Relaxed structures: C2/m Gd3BiO3(100) on P4mm BaTiO3(100)

1 cell of Gd3BiO3(100) on 3 of BaTiO3(100), with [010] along [001]; the film is strained by +2.6% and +1.1% in the plane and −1.6% along its normal. The learned potential PET-MAD placed the film on the substrate, for up to three pairs of terminations. DFT then relaxed up to 6 Å on each side of the interface, with the rest of the substrate held and the rest of the film rigid, and the same atoms of each slab alone.

The interface (15 Ba, 8 Bi, 24 Gd, 69 O and 15 Ti atoms), relaxed in r2SCAN+rVV10:
131
Lattice="0 4.0379 0 -11.9285 0 0 0 0 56" pbc="T T F"
Ba -11.919 0.02 7.598
Ba -7.943 0.02 7.598
Ba -3.966 0.02 7.598
O -9.947 1.968 7.552
O -5.971 1.968 7.552
O -1.995 1.968 7.552
Ti -9.925 2.074 9.445
Ti -5.949 2.074 9.445
Ti -1.972 2.074 9.445
O -7.961 1.98 9.463
O -3.985 1.98 9.463
O -0.009 1.98 9.463
O -9.943 3.969 9.455
O -5.966 3.969 9.455
O -1.99 3.969 9.455
Ba -11.925 0.014 11.503
Ba -7.949 0.014 11.503
Ba -3.973 0.014 11.503
O -9.943 1.972 11.492
O -5.966 1.972 11.492
O -1.99 1.972 11.492
O -7.952 1.974 13.463
O -3.976 1.974 13.463
O 0 1.974 13.463
Ti -9.94 2.087 13.463
Ti -5.964 2.087 13.463
Ti -1.988 2.087 13.463
O -9.94 3.953 13.463
O -5.964 3.953 13.463
O -1.988 3.953 13.463
Ba -7.952 0.013 15.451
Ba -3.976 0.013 15.451
Ba 0 0.013 15.451
O -9.94 1.974 15.451
O -5.964 1.974 15.451
O -1.988 1.974 15.451
O -7.952 1.974 17.439
O -3.976 1.974 17.439
O 0 1.974 17.439
Ti -9.94 2.087 17.439
Ti -5.964 2.087 17.439
Ti -1.988 2.087 17.439
O -9.94 3.953 17.439
O -5.964 3.953 17.439
O -1.988 3.953 17.439
Ba -7.952 0.013 19.427
Ba -3.976 0.013 19.427
Ba 0 0.013 19.427
O -9.94 1.974 19.427
O -5.964 1.974 19.427
O -1.988 1.974 19.427
Ti -9.945 2.08 21.336
O -11.916 1.964 21.426
O -7.97 1.963 21.435
O -3.963 1.97 21.442
Ti -5.971 2.079 21.403
Ti -1.976 2.074 21.39
O -9.947 3.948 21.439
O -5.974 3.943 21.418
O -1.974 3.95 21.421
Ba -3.96 0.001 23.352
O -9.949 1.991 23.45
O -5.991 1.959 23.407
Ba -7.934 4.017 23.422
Ba -0.055 4.018 23.432
O -1.907 1.983 23.471
Ti -9.985 1.899 25.24
O -5.851 3.966 25.342
O -10.049 0.06 25.411
Ti -6.082 2.048 25.395
O -3.899 1.969 25.445
Ti -1.963 2.077 25.445
O -7.961 1.998 25.527
O -2.148 3.974 25.498
O -11.852 2.063 25.602
Gd -4.171 4.029 26.9
O -5.688 1.939 27.236
O -8.589 3.945 27.665
Gd -10.781 3.948 27.863
Gd -7.839 1.926 28.111
Bi -2.112 1.976 28.418
O -10.146 1.933 28.54
O -11.159 3.962 30.133
Gd -10.407 1.943 30.819
Bi -7.226 3.983 30.834
Gd -1.399 3.976 30.788
Gd -4.5 1.955 30.977
O -3.54 3.975 31.444
O -0.715 1.953 31.644
O -4.644 1.963 33.115
Gd -7.082 2.01 33.732
Bi -10.07 3.965 33.716
Gd -0.75 1.954 33.839
Gd -4.179 3.953 34.136
O -1.824 3.973 34.172
O -6.351 4.002 34.543
O -7.772 1.95 35.89
O -0.373 1.979 36.248
Gd -9.944 2.001 36.286
Gd -1.448 3.994 36.587
Bi -4.053 1.993 36.706
Gd -7.045 3.944 36.697
O -9.481 3.991 37.312
O -1.45 3.982 38.814
Bi -6.876 1.946 39.414
Gd -3.889 4.028 39.43
Gd -9.484 3.973 39.537
Gd -0.986 1.934 39.835
O -10.559 1.954 39.87
O -3.157 1.983 40.241
O -4.578 3.969 41.588
O -9.108 3.998 41.947
Gd -6.75 4.02 41.984
Gd -10.182 1.975 42.286
Gd -3.852 1.925 42.395
Bi -0.859 4.012 42.405
O -6.287 1.972 43.01
O -10.185 1.981 44.517
Gd -0.72 1.978 45.059
Bi -3.693 3.983 45.077
Gd -6.217 1.979 45.214
Gd -9.749 3.994 45.537
O -7.36 3.995 45.678
O -11.924 3.999 45.851
O -1.363 1.978 47.236
O -5.942 1.98 47.583
Gd -3.55 1.975 47.698
Gd -7.054 3.993 47.859
Gd -0.751 3.996 47.915
Bi -9.648 2.014 48.304
O -2.931 3.994 48.482

The strained slab of C2/m Gd3BiO3(100) alone (8 Bi, 24 Gd and 24 O atoms), relaxed in r2SCAN+rVV10:
56
Lattice="0 4.0379 0 -11.9285 0 0 0 0 34.56" pbc="T T F"
O -7.956 3.973 6.723
Bi -1.157 1.952 7.111
Gd -10.175 3.971 7.346
Gd -3.672 3.971 7.429
Gd -7.282 1.954 7.514
O -4.851 1.955 7.679
O -9.472 1.953 8.041
O -10.807 3.97 9.459
O -3.459 3.972 9.65
Gd -1.073 3.968 9.809
Gd -4.603 1.952 10.067
Gd -10.057 1.95 10.24
Bi -7.131 3.983 10.197
O -0.607 1.95 10.831
O -4.527 1.958 12.331
Gd -6.966 2.004 12.948
Bi -9.953 3.96 12.932
Gd -0.633 1.949 13.055
Gd -4.062 3.947 13.353
O -1.707 3.967 13.388
O -6.234 3.997 13.759
O -7.655 1.945 15.106
Gd -9.827 1.996 15.502
O -0.256 1.974 15.465
Gd -1.331 3.988 15.803
Bi -3.936 1.988 15.922
Gd -6.928 3.939 15.913
O -9.364 3.986 16.528
O -1.333 3.977 18.03
Bi -6.759 1.941 18.63
Gd -3.772 4.023 18.646
Gd -9.368 3.968 18.753
O -10.442 1.948 19.086
Gd -0.869 1.928 19.051
O -3.04 1.978 19.457
O -4.462 3.964 20.804
O -8.991 3.993 21.163
Gd -6.634 4.015 21.2
Gd -10.066 1.97 21.502
Gd -3.735 1.92 21.611
Bi -0.742 4.006 21.621
O -6.171 1.967 22.226
O -10.068 1.976 23.733
Gd -0.603 1.973 24.275
Bi -3.576 3.978 24.293
Gd -6.1 1.974 24.43
Gd -9.632 3.989 24.753
O -7.243 3.99 24.894
O -11.807 3.994 25.067
O -1.246 1.972 26.453
O -5.825 1.974 26.799
Gd -3.433 1.97 26.914
Gd -6.937 3.988 27.075
Gd -0.634 3.991 27.131
Bi -9.531 2.008 27.521
O -2.815 3.989 27.698

The interface (15 Ba, 8 Bi, 24 Gd, 69 O and 15 Ti atoms), relaxed in r2SCAN+rVV10:
131
Lattice="0 4.0379 0 -11.9285 0 0 0 0 56" pbc="T T F"
O -11.832 1.929 7.126
O -7.856 1.929 7.126
O -3.88 1.929 7.126
O -9.893 3.887 7.148
O -5.917 3.887 7.148
O -1.941 3.887 7.148
Ti -10.016 2.096 7.258
Ti -6.04 2.096 7.258
Ti -2.064 2.096 7.258
Ba -7.971 0.009 9.059
Ba -3.995 0.009 9.059
Ba -0.019 0.009 9.059
O -9.918 1.966 9.139
O -5.942 1.966 9.139
O -1.965 1.966 9.139
O -11.88 1.962 11.126
O -7.904 1.962 11.126
O -3.928 1.962 11.126
Ti -10.009 2.101 11.144
Ti -6.033 2.101 11.144
Ti -2.057 2.101 11.144
O -9.921 3.935 11.129
O -5.945 3.935 11.129
O -1.969 3.935 11.129
Ba -7.952 0.013 13.112
Ba -3.976 0.013 13.112
Ba 0 0.013 13.112
O -9.94 1.974 13.112
O -5.964 1.974 13.112
O -1.988 1.974 13.112
O -7.952 1.974 15.1
O -3.976 1.974 15.1
O 0 1.974 15.1
Ti -9.94 2.087 15.1
Ti -5.964 2.087 15.1
Ti -1.988 2.087 15.1
O -9.94 3.953 15.1
O -5.964 3.953 15.1
O -1.988 3.953 15.1
Ba -7.952 0.013 17.088
Ba -3.976 0.013 17.088
Ba 0 0.013 17.088
O -9.94 1.974 17.088
O -5.964 1.974 17.088
O -1.988 1.974 17.088
O -7.952 1.974 19.076
O -3.976 1.974 19.076
O 0 1.974 19.076
Ti -9.94 2.087 19.076
Ti -5.964 2.087 19.076
Ti -1.988 2.087 19.076
O -9.94 3.953 19.076
O -5.964 3.953 19.076
O -1.988 3.953 19.076
Ba -11.868 0.01 21.047
O -9.972 1.965 21.02
Ba -7.947 0.004 21.059
Ba -4.066 0.009 21.09
O -5.895 1.975 21.078
O -2.03 1.999 21.139
Ti -1.987 2.075 22.946
O -7.917 1.976 23.028
O -9.948 3.964 23.017
O -0.06 1.958 23.124
Ti -9.992 2.059 23.098
O -5.913 3.956 23.146
Ti -6.048 2.047 23.202
O -3.845 1.945 23.349
O -1.985 3.949 23.279
O -9.88 1.97 24.886
Ba -8.087 4.032 25.029
O -6.063 1.958 25.059
Ba -11.866 4.031 25.161
Ba -4.061 4.003 25.176
O -1.29 2.005 26.305
O -4.521 2.013 27.912
Gd -0.673 2.01 28.321
Bi -9.775 4.027 28.292
Gd -6.779 2.011 28.543
Gd -3.915 4.031 28.895
O -1.593 4.029 28.965
O -6.144 4.03 29.228
O -7.481 2.014 30.628
Gd -9.718 2.015 30.96
O -0.077 2.012 31.001
Gd -1.133 4.032 31.261
Bi -3.792 2 31.441
Gd -6.773 4.033 31.433
O -9.21 4.034 32.008
O -1.208 4.029 33.522
Bi -6.635 2.026 34.122
Gd -3.647 3.982 34.139
Gd -9.243 4.037 34.245
Gd -0.744 2.039 34.543
O -10.317 2.019 34.578
O -2.915 1.989 34.949
O -4.337 0.004 36.296
O -8.866 4.012 36.655
Gd -6.509 3.99 36.692
Gd -9.941 1.998 36.994
Gd -3.61 2.047 37.103
Bi -0.617 3.999 37.113
O -6.046 2 37.718
O -9.943 2.01 39.22
Bi -3.441 0.007 39.821
Gd -0.453 1.963 39.837
Gd -6.049 2.019 39.944
Gd -9.479 0.02 40.241
O -7.123 0 40.277
O -11.65 4.008 40.647
O -1.143 2.023 41.995
O -5.672 1.993 42.353
Gd -3.315 1.971 42.39
Gd -6.747 4.017 42.692
Gd -0.416 0.028 42.802
Bi -9.352 1.98 42.811
O -2.852 4.019 43.416
O -6.75 4.01 44.923
Bi -0.257 2.008 45.483
Gd -9.213 4.013 45.465
Gd -2.782 4.012 45.62
Gd -6.314 1.997 45.944
O -3.924 1.996 46.084
O -8.488 1.992 46.258
O -9.855 4.014 47.643
O -2.506 4.012 47.989
Gd -0.114 4.016 48.104
Gd -9.244 1.995 48.321
Gd -3.619 1.998 48.265
Bi -6.213 3.978 48.711
O -11.424 1.998 48.889
